Relaxed surfaces of CaSrFe2O5 (P212121)

Miller indices refer to the conventional cell with roughly a = 5.5 Å, b = 15.1 Å, c = 5.6 Å. A slab's termination, or an adsorbate's site, needn't be the most stable one. Unless it was free, the lattice is the bulk crystal's, which may come from another functional.

A (001) slab (8 Ca, 16 Fe, 40 O and 8 Sr atoms), relaxed in r2SCAN with the first 32 atoms held:
72
Lattice="5.4677 0 0 0 15.0632 0 0 0 26.7683" pbc="T T F"
O 3.367 11.124 9.956
O 5.45 5.389 10.27
Fe 5.216 11.299 10.343
O 5.272 2.09 10.492
Ca 2.81 1.541 10.626
Sr 2.78 5.809 10.589
Fe 0.006 7.556 10.683
Fe 5.462 0.025 10.766
Ca 2.657 9.073 10.824
Sr 2.688 13.341 10.861
O 0.195 9.621 10.957
Fe 0.252 3.767 11.107
O 0.018 12.92 11.18
O 2.101 3.592 11.494
O 1.365 7.351 12.088
O 4.119 7.375 12.107
O 1.385 0.157 12.161
O 4.099 0.18 12.181
O 4.835 3.94 12.775
O 2.751 9.675 13.089
Fe 2.986 3.765 13.162
O 2.929 12.973 13.311
Sr 5.422 9.254 13.407
Ca 5.391 13.522 13.445
Fe 2.728 7.507 13.502
Ca 0.076 5.991 13.643
Fe 2.739 15.038 13.585
Sr 0.046 1.722 13.68
O 2.538 5.442 13.776
Fe 2.482 11.296 13.925
O 2.716 2.143 13.998
O 0.633 11.471 14.313
O 1.137 7.454 6.77
O 1.146 14.978 6.847
O 4.843 3.892 7.211
Fe 3.089 3.789 7.567
O 2.851 9.609 7.563
Sr 5.393 9.253 7.715
O 3.085 12.978 7.73
Fe 2.536 7.643 7.9
Sr 0.097 1.778 8.017
Ca 0.151 5.837 8.004
Ca 5.372 13.482 7.952
Fe 2.551 14.883 7.974
O 2.516 5.405 8.149
O 2.667 2.127 8.238
Fe 2.548 11.287 8.246
O 0.674 11.442 8.654
O 4.147 7.615 9.11
O 4.124 14.96 9.238
O 1.422 7.743 9.424
O 1.382 14.857 9.485
O 4.117 7.733 14.782
O 4.157 14.852 14.844
O 1.391 7.638 15.026
O 1.413 14.982 15.163
O 3.407 11.155 15.615
O 5.409 5.425 16.042
Fe 5.283 11.304 16.022
O 5.237 2.148 16.111
Ca 2.891 1.698 16.264
Sr 2.827 5.757 16.25
Fe 5.284 7.702 16.295
Ca 2.638 9.113 16.314
Fe 5.273 14.942 16.367
O 0.349 9.613 16.538
Sr 2.659 13.34 16.557
Fe 0.351 3.753 16.703
O 0.119 12.983 16.707
O 2.105 3.64 17.058
O 3.875 7.616 17.42
O 3.877 0.08 17.498

A (001) slab with OH added as an adsorbate (8 Ca, 16 Fe, 1 H, 41 O and 8 Sr atoms, net moment 1 μB), relaxed in r2SCAN with the first 20 atoms held:
74
Lattice="5.4677 0 0 0 15.0632 0 0 0 26.7683" pbc="T T F"
O 1.137 7.454 6.77
O 1.146 14.978 6.847
O 4.843 3.892 7.211
Fe 3.089 3.789 7.567
O 2.851 9.609 7.563
Sr 5.393 9.253 7.715
O 3.085 12.978 7.73
Fe 2.536 7.643 7.9
Sr 0.097 1.778 8.017
Ca 0.151 5.837 8.004
Ca 5.372 13.482 7.952
Fe 2.551 14.883 7.974
O 2.516 5.405 8.149
O 2.667 2.127 8.238
Fe 2.548 11.287 8.246
O 0.674 11.442 8.654
O 4.147 7.615 9.11
O 4.124 14.96 9.238
O 1.422 7.743 9.424
O 1.382 14.857 9.485
O 3.367 11.125 9.967
O 5.466 5.394 10.315
Fe 5.216 11.283 10.321
O 5.295 2.099 10.482
Ca 2.803 1.546 10.551
Sr 2.762 5.816 10.555
Fe 5.428 7.512 10.659
Fe 5.436 0.066 10.777
Ca 2.631 9.12 10.894
Sr 2.708 13.32 10.891
O 0.177 9.621 10.958
Fe 0.263 3.768 11.142
O 5.429 12.936 11.127
O 2.122 3.585 11.481
O 4.001 7.425 11.995
O 4.035 0.202 12.136
O 1.319 0.136 12.219
O 1.262 7.32 12.173
O 4.837 3.936 12.802
Fe 2.987 3.72 13.162
O 2.712 9.726 13.177
O 2.923 13.027 13.32
Sr 5.441 9.256 13.371
Ca 5.372 13.513 13.406
Fe 2.687 7.401 13.487
Fe 2.699 0.025 13.586
Sr 0.024 1.732 13.751
O 2.535 5.386 13.817
Ca 0.083 5.97 13.758
O 2.671 2.081 13.962
Fe 2.466 11.373 13.973
O 0.599 11.487 14.258
O 4.128 7.666 14.726
O 1.398 7.619 15
O 4.179 14.882 14.963
O 1.331 14.879 15.054
O 3.359 11.242 15.668
O 4.982 2.569 15.956
Fe 5.249 11.29 15.968
O 0.01 5.628 16.216
Ca 2.615 9.138 16.188
Ca 2.891 1.734 16.341
Sr 2.814 5.787 16.3
Fe 5.251 7.696 16.3
Fe 5.407 14.854 16.361
O 0.325 9.608 16.46
O 0.109 12.93 16.699
Sr 2.683 13.431 16.668
Fe 0.328 3.897 16.801
O 2.07 3.672 17.126
O 3.802 7.704 17.392
O 4.19 0.116 17.512
O 1.32 0.355 17.554
H 0.873 0.553 18.383

A (001) slab with O added as an adsorbate (8 Ca, 16 Fe, 41 O and 8 Sr atoms), relaxed in r2SCAN with the first 20 atoms held:
73
Lattice="5.4677 0 0 0 15.0632 0 0 0 26.7683" pbc="T T F"
O 1.137 7.454 6.77
O 1.146 14.978 6.847
O 4.843 3.892 7.211
Fe 3.089 3.789 7.567
O 2.851 9.609 7.563
Sr 5.393 9.253 7.715
O 3.085 12.978 7.73
Fe 2.536 7.643 7.9
Sr 0.097 1.778 8.017
Ca 0.151 5.837 8.004
Ca 5.372 13.482 7.952
Fe 2.551 14.883 7.974
O 2.516 5.405 8.149
O 2.667 2.127 8.238
Fe 2.548 11.287 8.246
O 0.674 11.442 8.654
O 4.147 7.615 9.11
O 4.124 14.96 9.238
O 1.422 7.743 9.424
O 1.382 14.857 9.485
O 3.351 11.108 9.969
O 0 5.393 10.304
Fe 5.201 11.256 10.307
Ca 2.795 1.557 10.539
O 5.337 2.091 10.486
Sr 2.779 5.822 10.546
Fe 5.44 7.505 10.665
Fe 5.425 0.082 10.777
Ca 2.633 9.108 10.917
Sr 2.681 13.312 10.887
O 0.17 9.605 10.969
Fe 0.283 3.774 11.133
O 5.401 12.917 11.084
O 2.142 3.604 11.474
O 4.03 7.402 12.04
O 3.98 0.188 12.07
O 1.292 7.299 12.154
O 1.248 0.074 12.313
O 4.855 3.939 12.782
Fe 3.013 3.725 13.157
O 2.743 9.755 13.18
O 2.842 13.032 13.329
Ca 5.314 13.44 13.298
Sr 5.424 9.237 13.387
Fe 2.695 7.356 13.503
Fe 2.728 0.045 13.602
Sr 0.056 1.746 13.786
Ca 0.089 5.959 13.766
O 2.69 2.063 13.896
O 2.535 5.369 13.854
Fe 2.447 11.375 14.002
O 0.573 11.484 14.271
O 4.095 7.639 14.825
O 4.237 14.832 14.804
O 1.368 7.662 14.9
O 1.488 0.088 15.454
O 3.357 11.272 15.699
O 4.832 2.91 15.803
Fe 5.248 11.284 15.986
Ca 2.631 9.118 16.197
Ca 2.965 1.786 16.295
O 0.097 5.726 16.303
Fe 5.374 7.698 16.296
Fe 5.34 14.738 16.345
Sr 2.883 5.738 16.373
O 0.315 9.595 16.434
Fe 0.318 3.971 16.847
O 0.171 12.905 16.774
Sr 2.696 13.398 16.758
O 2.023 3.617 17.167
O 4.06 0.195 17.489
O 3.942 7.778 17.589
O 2.508 7.593 17.821

A (001) slab with O added as an adsorbate (8 Ca, 16 Fe, 41 O and 8 Sr atoms, net moment 2 μB), relaxed in r2SCAN with the first 20 atoms held:
73
Lattice="5.4677 0 0 0 15.0632 0 0 0 26.7683" pbc="T T F"
O 1.137 7.454 6.77
O 1.146 14.978 6.847
O 4.843 3.892 7.211
Fe 3.089 3.789 7.567
O 2.851 9.609 7.563
Sr 5.393 9.253 7.715
O 3.085 12.978 7.73
Fe 2.536 7.643 7.9
Sr 0.097 1.778 8.017
Ca 0.151 5.837 8.004
Ca 5.372 13.482 7.952
Fe 2.551 14.883 7.974
O 2.516 5.405 8.149
O 2.667 2.127 8.238
Fe 2.548 11.287 8.246
O 0.674 11.442 8.654
O 4.147 7.615 9.11
O 4.124 14.96 9.238
O 1.422 7.743 9.424
O 1.382 14.857 9.485
O 3.364 11.111 9.976
O 0.005 5.417 10.325
Fe 5.218 11.282 10.324
O 5.283 2.119 10.455
Sr 2.761 5.787 10.547
Ca 2.794 1.535 10.574
Fe 5.424 7.501 10.64
Fe 5.446 0.088 10.793
Ca 2.607 9.133 10.903
Sr 2.716 13.341 10.882
O 0.186 9.613 10.979
Fe 0.253 3.765 11.135
O 5.446 12.921 11.121
O 2.102 3.593 11.514
O 3.981 7.423 11.993
O 4.042 0.214 12.136
O 1.34 0.18 12.172
O 1.242 7.309 12.207
O 4.797 3.931 12.768
Fe 2.967 3.702 13.206
O 2.694 9.641 13.308
O 2.974 12.961 13.266
Fe 2.709 7.391 13.447
Sr 5.434 9.249 13.378
Ca 5.339 13.522 13.404
Fe 2.689 0.021 13.634
Ca 0.115 5.906 13.739
Sr 0.009 1.727 13.799
O 2.498 5.39 13.844
O 2.585 2.083 13.998
Fe 2.464 11.384 13.995
O 0.599 11.471 14.273
O 4.146 7.57 14.734
O 1.26 14.706 14.876
O 4.145 14.948 14.969
O 1.367 7.578 15.076
O 4.7 3.222 15.728
O 3.372 11.265 15.683
Fe 5.252 11.306 15.98
Ca 2.66 9.153 16.066
Sr 2.923 5.727 16.298
Fe 5.351 7.719 16.275
Ca 2.966 1.792 16.411
O 0.327 9.538 16.401
Fe 0.058 14.859 16.406
O 0.123 5.861 16.522
O 0.115 12.893 16.759
Sr 2.763 13.538 16.762
Fe 0.3 4.035 16.874
O 2.002 3.711 17.163
O 1.384 0.408 17.315
O 3.979 7.796 17.319
O 4.27 0.251 17.494

A (001) slab with O2H added as an adsorbate (8 Ca, 16 Fe, 1 H, 42 O and 8 Sr atoms, net moment 1 μB), relaxed in r2SCAN with the first 20 atoms held:
75
Lattice="5.4677 0 0 0 15.0632 0 0 0 26.7683" pbc="T T F"
O 1.137 7.454 6.77
O 1.146 14.978 6.847
O 4.843 3.892 7.211
Fe 3.089 3.789 7.567
O 2.851 9.609 7.563
Sr 5.393 9.253 7.715
O 3.085 12.978 7.73
Fe 2.536 7.643 7.9
Sr 0.097 1.778 8.017
Ca 0.151 5.837 8.004
Ca 5.372 13.482 7.952
Fe 2.551 14.883 7.974
O 2.516 5.405 8.149
O 2.667 2.127 8.238
Fe 2.548 11.287 8.246
O 0.674 11.442 8.654
O 4.147 7.615 9.11
O 4.124 14.96 9.238
O 1.422 7.743 9.424
O 1.382 14.857 9.485
O 3.367 11.126 9.968
O 5.467 5.399 10.315
Fe 5.217 11.285 10.322
O 5.29 2.099 10.486
Ca 2.803 1.541 10.554
Sr 2.763 5.82 10.553
Fe 5.43 7.511 10.659
Fe 5.435 0.06 10.777
Ca 2.631 9.122 10.892
Sr 2.705 13.319 10.894
O 0.178 9.622 10.958
Fe 0.264 3.77 11.137
O 5.431 12.936 11.13
O 2.123 3.588 11.473
O 4.002 7.429 11.994
O 4.035 0.193 12.139
O 1.323 0.14 12.209
O 1.263 7.324 12.176
O 4.843 3.941 12.8
Fe 2.993 3.728 13.15
O 2.708 9.726 13.174
O 2.919 13.029 13.327
Sr 5.444 9.262 13.369
Ca 5.366 13.521 13.414
Fe 2.693 7.405 13.484
Fe 2.69 0.02 13.591
Sr 0.027 1.727 13.731
O 2.542 5.39 13.81
Ca 0.09 5.97 13.756
O 2.689 2.086 13.947
Fe 2.466 11.371 13.972
O 0.602 11.493 14.262
O 4.136 7.668 14.724
O 1.406 7.614 15.01
O 1.29 14.897 15.028
O 4.154 14.896 14.974
O 3.368 11.228 15.659
O 5.063 2.494 15.974
Fe 5.251 11.294 15.971
O 0.011 5.591 16.198
Ca 2.626 9.136 16.199
Ca 2.939 1.743 16.293
Sr 2.83 5.79 16.295
Fe 5.267 7.696 16.291
Fe 5.381 14.85 16.379
O 0.335 9.613 16.454
O 0.095 12.942 16.693
Sr 2.658 13.404 16.672
Fe 0.364 3.87 16.792
O 2.114 3.669 17.096
O 3.826 7.7 17.39
O 4.161 0.104 17.523
O 1.397 0.35 17.484
O 1.573 14.742 18.761
H 2.39 0.117 19.057

A (001) slab with O2H added as an adsorbate (8 Ca, 16 Fe, 1 H, 42 O and 8 Sr atoms, net moment 1 μB), relaxed in r2SCAN with the first 20 atoms held:
75
Lattice="5.4677 0 0 0 15.0632 0 0 0 26.7683" pbc="T T F"
O 1.137 7.454 6.77
O 1.146 14.978 6.847
O 4.843 3.892 7.211
Fe 3.089 3.789 7.567
O 2.851 9.609 7.563
Sr 5.393 9.253 7.715
O 3.085 12.978 7.73
Fe 2.536 7.643 7.9
Sr 0.097 1.778 8.017
Ca 0.151 5.837 8.004
Ca 5.372 13.482 7.952
Fe 2.551 14.883 7.974
O 2.516 5.405 8.149
O 2.667 2.127 8.238
Fe 2.548 11.287 8.246
O 0.674 11.442 8.654
O 4.147 7.615 9.11
O 4.124 14.96 9.238
O 1.422 7.743 9.424
O 1.382 14.857 9.485
O 3.366 11.12 9.967
O 5.465 5.393 10.313
Fe 5.214 11.278 10.32
O 5.301 2.096 10.483
Ca 2.8 1.548 10.551
Sr 2.762 5.817 10.554
Fe 5.428 7.512 10.661
Fe 5.433 0.068 10.774
Ca 2.627 9.12 10.907
Sr 2.705 13.316 10.881
O 0.181 9.621 10.963
Fe 0.263 3.77 11.141
O 5.423 12.935 11.116
O 2.121 3.586 11.483
O 3.997 7.43 11.993
O 4.028 0.202 12.129
O 1.308 0.124 12.232
O 1.261 7.316 12.175
O 4.835 3.934 12.798
Fe 2.988 3.715 13.165
O 2.713 9.737 13.194
O 2.915 13.03 13.304
Sr 5.444 9.25 13.38
Ca 5.366 13.5 13.381
Fe 2.688 7.388 13.489
Fe 2.701 0.014 13.582
Sr 0.029 1.737 13.749
O 2.535 5.378 13.823
Ca 0.087 5.961 13.774
O 2.671 2.068 13.953
Fe 2.46 11.387 13.984
O 0.59 11.495 14.257
O 4.13 7.654 14.724
O 4.19 14.861 14.949
O 1.399 7.615 14.995
O 1.362 14.884 15.096
O 3.349 11.265 15.681
O 4.962 2.619 15.924
Fe 5.244 11.294 15.968
O 0.014 5.641 16.241
Ca 2.614 9.143 16.171
Ca 2.907 1.753 16.338
Sr 2.815 5.792 16.314
Fe 5.248 7.696 16.306
Fe 5.406 14.829 16.324
O 0.32 9.607 16.439
O 0.115 12.919 16.727
Fe 0.326 3.903 16.818
Sr 2.68 13.41 16.769
O 2.071 3.676 17.103
O 3.795 7.723 17.388
O 4.199 0.134 17.51
O 1.286 0.367 17.508
H 5.375 0.455 18.743
O 0.888 0.538 18.875

A (001) slab with OH added as an adsorbate (8 Ca, 16 Fe, 1 H, 41 O and 8 Sr atoms, net moment 1 μB), relaxed in r2SCAN with the first 20 atoms held:
74
Lattice="5.4677 0 0 0 15.0632 0 0 0 26.7683" pbc="T T F"
O 1.137 7.454 6.77
O 1.146 14.978 6.847
O 4.843 3.892 7.211
Fe 3.089 3.789 7.567
O 2.851 9.609 7.563
Sr 5.393 9.253 7.715
O 3.085 12.978 7.73
Fe 2.536 7.643 7.9
Sr 0.097 1.778 8.017
Ca 0.151 5.837 8.004
Ca 5.372 13.482 7.952
Fe 2.551 14.883 7.974
O 2.516 5.405 8.149
O 2.667 2.127 8.238
Fe 2.548 11.287 8.246
O 0.674 11.442 8.654
O 4.147 7.615 9.11
O 4.124 14.96 9.238
O 1.422 7.743 9.424
O 1.382 14.857 9.485
O 3.358 11.111 9.966
O 5.466 5.387 10.31
Fe 5.206 11.259 10.31
Ca 2.795 1.56 10.538
O 5.338 2.094 10.489
Sr 2.773 5.827 10.543
Fe 5.437 7.504 10.671
Fe 5.426 0.081 10.776
Ca 2.635 9.11 10.921
Sr 2.685 13.31 10.879
O 0.18 9.609 10.967
Fe 0.285 3.775 11.148
O 5.405 12.92 11.094
O 2.147 3.605 11.479
O 4.008 7.42 12.004
O 3.984 0.192 12.071
O 1.279 7.292 12.178
O 1.25 0.088 12.309
O 4.872 3.93 12.812
Fe 3.021 3.729 13.156
O 2.729 9.77 13.177
O 2.837 13.041 13.316
Ca 5.327 13.444 13.315
Sr 5.452 9.242 13.383
Fe 2.702 7.338 13.515
Fe 2.731 0.029 13.59
Sr 0.061 1.729 13.785
Ca 0.106 5.957 13.805
O 2.714 2.07 13.914
O 2.569 5.365 13.876
Fe 2.45 11.385 13.996
O 0.582 11.493 14.295
O 4.141 7.657 14.733
O 4.212 14.831 14.808
O 1.401 7.649 14.969
O 1.449 0.062 15.433
O 3.363 11.269 15.688
O 4.91 2.706 15.936
Fe 5.25 11.288 16.009
O 0.126 5.697 16.246
Ca 2.619 9.137 16.157
Ca 2.871 1.747 16.272
Fe 5.246 7.707 16.319
Fe 5.295 14.762 16.364
Sr 2.766 5.737 16.452
O 0.328 9.604 16.475
Sr 2.657 13.379 16.75
O 0.134 12.923 16.794
Fe 0.062 3.98 16.915
O 1.725 3.563 17.008
O 3.786 7.733 17.383
O 3.976 0.181 17.489
O 4.172 4.355 18.105
H 3.644 3.645 18.482

A (001) slab with OH added as an adsorbate (8 Ca, 16 Fe, 1 H, 41 O and 8 Sr atoms, net moment 1 μB), relaxed in r2SCAN with the first 20 atoms held:
74
Lattice="5.4677 0 0 0 15.0632 0 0 0 26.7683" pbc="T T F"
O 1.137 7.454 6.77
O 1.146 14.978 6.847
O 4.843 3.892 7.211
Fe 3.089 3.789 7.567
O 2.851 9.609 7.563
Sr 5.393 9.253 7.715
O 3.085 12.978 7.73
Fe 2.536 7.643 7.9
Sr 0.097 1.778 8.017
Ca 0.151 5.837 8.004
Ca 5.372 13.482 7.952
Fe 2.551 14.883 7.974
O 2.516 5.405 8.149
O 2.667 2.127 8.238
Fe 2.548 11.287 8.246
O 0.674 11.442 8.654
O 4.147 7.615 9.11
O 4.124 14.96 9.238
O 1.422 7.743 9.424
O 1.382 14.857 9.485
O 3.357 11.109 9.966
O 5.465 5.388 10.308
Fe 5.206 11.258 10.309
Ca 2.794 1.561 10.54
O 5.339 2.095 10.49
Sr 2.773 5.828 10.542
Fe 5.437 7.502 10.672
Fe 5.425 0.08 10.774
Ca 2.635 9.109 10.922
Sr 2.684 13.309 10.878
O 0.179 9.608 10.968
Fe 0.284 3.777 11.147
O 5.405 12.918 11.094
O 2.146 3.609 11.481
O 4.009 7.416 12.007
O 3.984 0.191 12.069
O 1.279 7.29 12.179
O 1.25 0.086 12.306
O 4.87 3.934 12.809
Fe 3.02 3.732 13.158
O 2.728 9.77 13.177
O 2.837 13.042 13.316
Ca 5.324 13.445 13.314
Sr 5.452 9.242 13.384
Fe 2.7 7.335 13.518
Fe 2.729 0.031 13.587
Sr 0.06 1.731 13.776
Ca 0.102 5.958 13.807
O 2.712 2.07 13.906
O 2.569 5.364 13.887
Fe 2.45 11.387 13.994
O 0.581 11.495 14.293
O 4.138 7.663 14.735
O 4.209 14.833 14.808
O 1.398 7.647 14.972
O 1.446 0.067 15.429
O 3.362 11.271 15.686
O 4.9 2.709 15.913
Fe 5.25 11.293 16.007
O 0.107 5.702 16.246
Ca 2.618 9.139 16.154
Ca 2.871 1.752 16.264
Fe 5.245 7.71 16.318
Fe 5.294 14.771 16.363
Sr 2.77 5.737 16.466
O 0.328 9.609 16.472
Sr 2.659 13.385 16.74
O 0.133 12.929 16.79
Fe 0.058 3.98 16.896
O 1.718 3.569 16.969
O 3.786 7.741 17.386
O 3.975 0.191 17.488
O 4.173 4.333 18.104
H 3.724 3.592 18.523

A (001) slab with O added as an adsorbate (8 Ca, 16 Fe, 41 O and 8 Sr atoms, net moment 2 μB), relaxed in r2SCAN with the first 20 atoms held:
73
Lattice="5.4677 0 0 0 15.0632 0 0 0 26.7683" pbc="T T F"
O 1.137 7.454 6.77
O 1.146 14.978 6.847
O 4.843 3.892 7.211
Fe 3.089 3.789 7.567
O 2.851 9.609 7.563
Sr 5.393 9.253 7.715
O 3.085 12.978 7.73
Fe 2.536 7.643 7.9
Sr 0.097 1.778 8.017
Ca 0.151 5.837 8.004
Ca 5.372 13.482 7.952
Fe 2.551 14.883 7.974
O 2.516 5.405 8.149
O 2.667 2.127 8.238
Fe 2.548 11.287 8.246
O 0.674 11.442 8.654
O 4.147 7.615 9.11
O 4.124 14.96 9.238
O 1.422 7.743 9.424
O 1.382 14.857 9.485
O 3.347 11.11 9.97
O 0.003 5.409 10.291
Fe 5.196 11.253 10.301
O 5.355 2.094 10.498
Sr 2.773 5.827 10.543
Ca 2.782 1.557 10.553
Fe 5.43 7.503 10.67
Fe 5.423 0.065 10.765
Ca 2.63 9.109 10.935
Sr 2.684 13.32 10.901
O 0.162 9.6 10.963
Fe 0.277 3.796 11.121
O 5.396 12.917 11.077
O 2.126 3.619 11.505
O 4.003 7.398 12.029
O 3.997 0.2 12.067
O 1.271 7.289 12.194
O 1.287 0.063 12.29
O 4.835 3.974 12.754
Fe 3.01 3.747 13.18
O 2.711 9.8 13.175
O 2.833 13.06 13.348
Ca 5.334 13.427 13.287
Sr 5.432 9.263 13.377
Fe 2.665 7.326 13.546
Fe 2.748 0.065 13.648
Sr 0.077 1.724 13.621
Ca 0.027 5.982 13.791
O 2.712 2.089 13.924
O 2.568 5.367 13.961
Fe 2.444 11.405 14.02
O 0.57 11.492 14.3
O 4.093 7.733 14.74
O 4.301 14.834 14.76
O 1.355 7.642 15.004
O 1.554 0.152 15.468
O 4.937 2.836 15.602
O 3.356 11.3 15.717
Fe 5.249 11.321 16.02
O 5.456 5.726 16.227
Ca 2.575 9.167 16.17
Fe 5.184 7.748 16.314
Fe 5.375 14.812 16.309
Ca 2.962 1.938 16.417
Sr 2.669 5.75 16.548
O 0.294 9.626 16.501
Fe 5.38 3.984 16.768
O 0.179 12.968 16.765
Sr 2.734 13.462 16.756
O 1.462 3.595 17.234
O 4.076 0.285 17.43
O 3.721 7.732 17.394
O 4.083 3.894 17.768

A (001) slab with O added as an adsorbate (8 Ca, 16 Fe, 41 O and 8 Sr atoms, net moment 2 μB), relaxed in r2SCAN with the first 20 atoms held:
73
Lattice="5.4677 0 0 0 15.0632 0 0 0 26.7683" pbc="T T F"
O 1.137 7.454 6.77
O 1.146 14.978 6.847
O 4.843 3.892 7.211
Fe 3.089 3.789 7.567
O 2.851 9.609 7.563
Sr 5.393 9.253 7.715
O 3.085 12.978 7.73
Fe 2.536 7.643 7.9
Sr 0.097 1.778 8.017
Ca 0.151 5.837 8.004
Ca 5.372 13.482 7.952
Fe 2.551 14.883 7.974
O 2.516 5.405 8.149
O 2.667 2.127 8.238
Fe 2.548 11.287 8.246
O 0.674 11.442 8.654
O 4.147 7.615 9.11
O 4.124 14.96 9.238
O 1.422 7.743 9.424
O 1.382 14.857 9.485
O 3.347 11.114 9.971
O 0.006 5.408 10.305
Fe 5.196 11.261 10.3
O 5.344 2.095 10.498
Sr 2.768 5.826 10.547
Ca 2.785 1.545 10.555
Fe 5.428 7.517 10.663
Fe 5.422 0.06 10.771
Ca 2.63 9.111 10.926
Sr 2.688 13.325 10.907
O 0.154 9.604 10.956
Fe 0.277 3.787 11.127
O 5.405 12.919 11.083
O 2.129 3.606 11.498
O 4.01 7.398 12.023
O 3.999 0.198 12.075
O 1.276 7.319 12.19
O 1.298 0.074 12.286
O 4.849 3.958 12.78
Fe 3.009 3.751 13.17
O 2.695 9.758 13.178
O 2.852 13.026 13.337
Ca 5.347 13.433 13.305
Sr 5.437 9.279 13.373
Fe 2.67 7.359 13.536
Sr 0.059 1.714 13.613
Fe 2.728 0.048 13.679
Ca 0.021 5.994 13.726
O 2.584 5.39 13.908
O 2.748 2.121 13.978
Fe 2.454 11.379 14.016
O 0.583 11.488 14.299
O 4.103 7.75 14.729
O 4.286 14.818 14.76
O 1.368 7.611 15.045
O 1.551 0.067 15.387
O 3.369 11.257 15.708
O 5.183 2.397 15.831
Fe 5.261 11.325 16.021
O 5.421 5.557 16.057
Ca 2.606 9.138 16.211
Fe 5.222 7.724 16.273
Fe 5.351 14.872 16.304
Ca 2.944 1.913 16.44
Sr 2.693 5.717 16.496
O 0.312 9.622 16.493
Fe 5.414 3.864 16.69
O 0.157 12.988 16.743
Sr 2.717 13.422 16.729
O 1.476 3.654 17.308
O 4.014 0.223 17.44
O 3.796 7.666 17.382
O 4.042 3.845 17.602

A (001) slab with O2H added as an adsorbate (8 Ca, 16 Fe, 1 H, 42 O and 8 Sr atoms, net moment 1 μB), relaxed in r2SCAN with the first 20 atoms held:
75
Lattice="5.4677 0 0 0 15.0632 0 0 0 26.7683" pbc="T T F"
O 1.137 7.454 6.77
O 1.146 14.978 6.847
O 4.843 3.892 7.211
Fe 3.089 3.789 7.567
O 2.851 9.609 7.563
Sr 5.393 9.253 7.715
O 3.085 12.978 7.73
Fe 2.536 7.643 7.9
Sr 0.097 1.778 8.017
Ca 0.151 5.837 8.004
Ca 5.372 13.482 7.952
Fe 2.551 14.883 7.974
O 2.516 5.405 8.149
O 2.667 2.127 8.238
Fe 2.548 11.287 8.246
O 0.674 11.442 8.654
O 4.147 7.615 9.11
O 4.124 14.96 9.238
O 1.422 7.743 9.424
O 1.382 14.857 9.485
O 3.352 11.115 9.972
O 0.005 5.391 10.296
Fe 5.203 11.26 10.31
Ca 2.802 1.575 10.526
O 5.347 2.084 10.478
Sr 2.77 5.82 10.55
Fe 5.431 7.494 10.668
Fe 5.427 0.084 10.772
Ca 2.62 9.115 10.92
Sr 2.676 13.31 10.887
O 0.187 9.619 10.975
Fe 0.294 3.773 11.12
O 5.396 12.925 11.093
O 2.147 3.598 11.485
O 3.982 7.441 11.985
O 3.974 0.196 12.067
O 1.249 7.291 12.183
O 1.223 0.073 12.335
O 4.851 3.927 12.748
Fe 3.027 3.715 13.178
O 2.716 9.753 13.21
O 2.84 13.055 13.347
Ca 5.293 13.447 13.305
Sr 5.444 9.21 13.388
Fe 2.692 7.337 13.492
Fe 2.735 0.073 13.566
Sr 0.058 1.771 13.81
O 2.528 5.366 13.822
O 2.656 2.037 13.876
Ca 0.111 5.894 13.852
Fe 2.437 11.386 13.998
O 0.564 11.492 14.271
O 4.144 7.601 14.73
O 4.216 14.873 14.836
O 1.407 7.602 14.987
O 1.449 0.16 15.532
O 4.548 3.276 15.595
O 3.351 11.275 15.695
Fe 5.243 11.277 15.984
Ca 2.622 9.125 16.142
Ca 2.933 1.838 16.298
Sr 2.841 5.749 16.329
Fe 5.257 7.692 16.335
O 0.086 5.694 16.365
O 0.321 9.595 16.439
Fe 5.326 14.733 16.369
Sr 2.675 13.407 16.723
Fe 0.167 3.922 16.823
O 0.16 12.908 16.767
O 1.872 3.679 16.872
O 3.781 7.735 17.385
O 4.035 0.178 17.545
O 5.421 2.836 18.27
H 4.158 1.432 18.382
O 4.096 2.445 18.566

A (001) slab with O2H added as an adsorbate (8 Ca, 16 Fe, 1 H, 42 O and 8 Sr atoms, net moment 1 μB), relaxed in r2SCAN with the first 20 atoms held:
75
Lattice="5.4677 0 0 0 15.0632 0 0 0 26.7683" pbc="T T F"
O 1.137 7.454 6.77
O 1.146 14.978 6.847
O 4.843 3.892 7.211
Fe 3.089 3.789 7.567
O 2.851 9.609 7.563
Sr 5.393 9.253 7.715
O 3.085 12.978 7.73
Fe 2.536 7.643 7.9
Sr 0.097 1.778 8.017
Ca 0.151 5.837 8.004
Ca 5.372 13.482 7.952
Fe 2.551 14.883 7.974
O 2.516 5.405 8.149
O 2.667 2.127 8.238
Fe 2.548 11.287 8.246
O 0.674 11.442 8.654
O 4.147 7.615 9.11
O 4.124 14.96 9.238
O 1.422 7.743 9.424
O 1.382 14.857 9.485
O 3.355 11.14 9.964
O 0.009 5.378 10.328
Fe 5.202 11.28 10.306
Ca 2.812 1.561 10.516
O 5.324 2.09 10.468
Sr 2.766 5.822 10.563
Fe 5.433 7.526 10.652
Fe 5.436 0.106 10.799
Ca 2.645 9.121 10.867
O 0.152 9.611 10.921
Sr 2.675 13.312 10.922
Fe 0.294 3.751 11.15
O 5.419 12.914 11.14
O 2.157 3.579 11.469
O 4.02 7.428 12.001
O 3.963 0.182 12.068
O 1.276 7.348 12.145
O 1.218 0.128 12.361
O 4.879 3.898 12.808
O 2.72 9.796 13.086
Fe 3.027 3.714 13.151
Sr 5.432 9.282 13.334
O 2.777 13.052 13.397
Ca 5.353 13.462 13.358
Fe 2.681 7.434 13.477
Fe 2.754 0.093 13.578
O 2.573 5.408 13.744
Ca 0.053 5.994 13.685
Sr 0.079 1.798 13.988
O 2.692 2.073 13.951
Fe 2.439 11.35 14.015
O 0.569 11.46 14.331
O 4.1 7.754 14.726
O 4.195 14.845 14.838
O 1.403 7.714 14.929
O 1.391 0.138 15.569
O 3.341 11.163 15.711
O 4.567 3.083 15.901
Fe 5.233 11.215 16.038
O 0.114 5.744 16.057
Sr 2.695 5.612 16.232
Fe 5.256 7.662 16.233
Ca 2.626 9.047 16.317
Ca 2.836 1.759 16.432
Fe 5.261 14.706 16.426
O 0.314 9.547 16.568
Sr 2.63 13.356 16.672
O 0.106 12.866 16.79
O 1.58 3.536 16.926
Fe 5.427 4.117 16.996
O 3.838 7.489 17.428
O 3.947 0.131 17.536
O 4.027 4.526 18.128
H 4.512 6.354 18.375
O 4.878 5.479 18.778
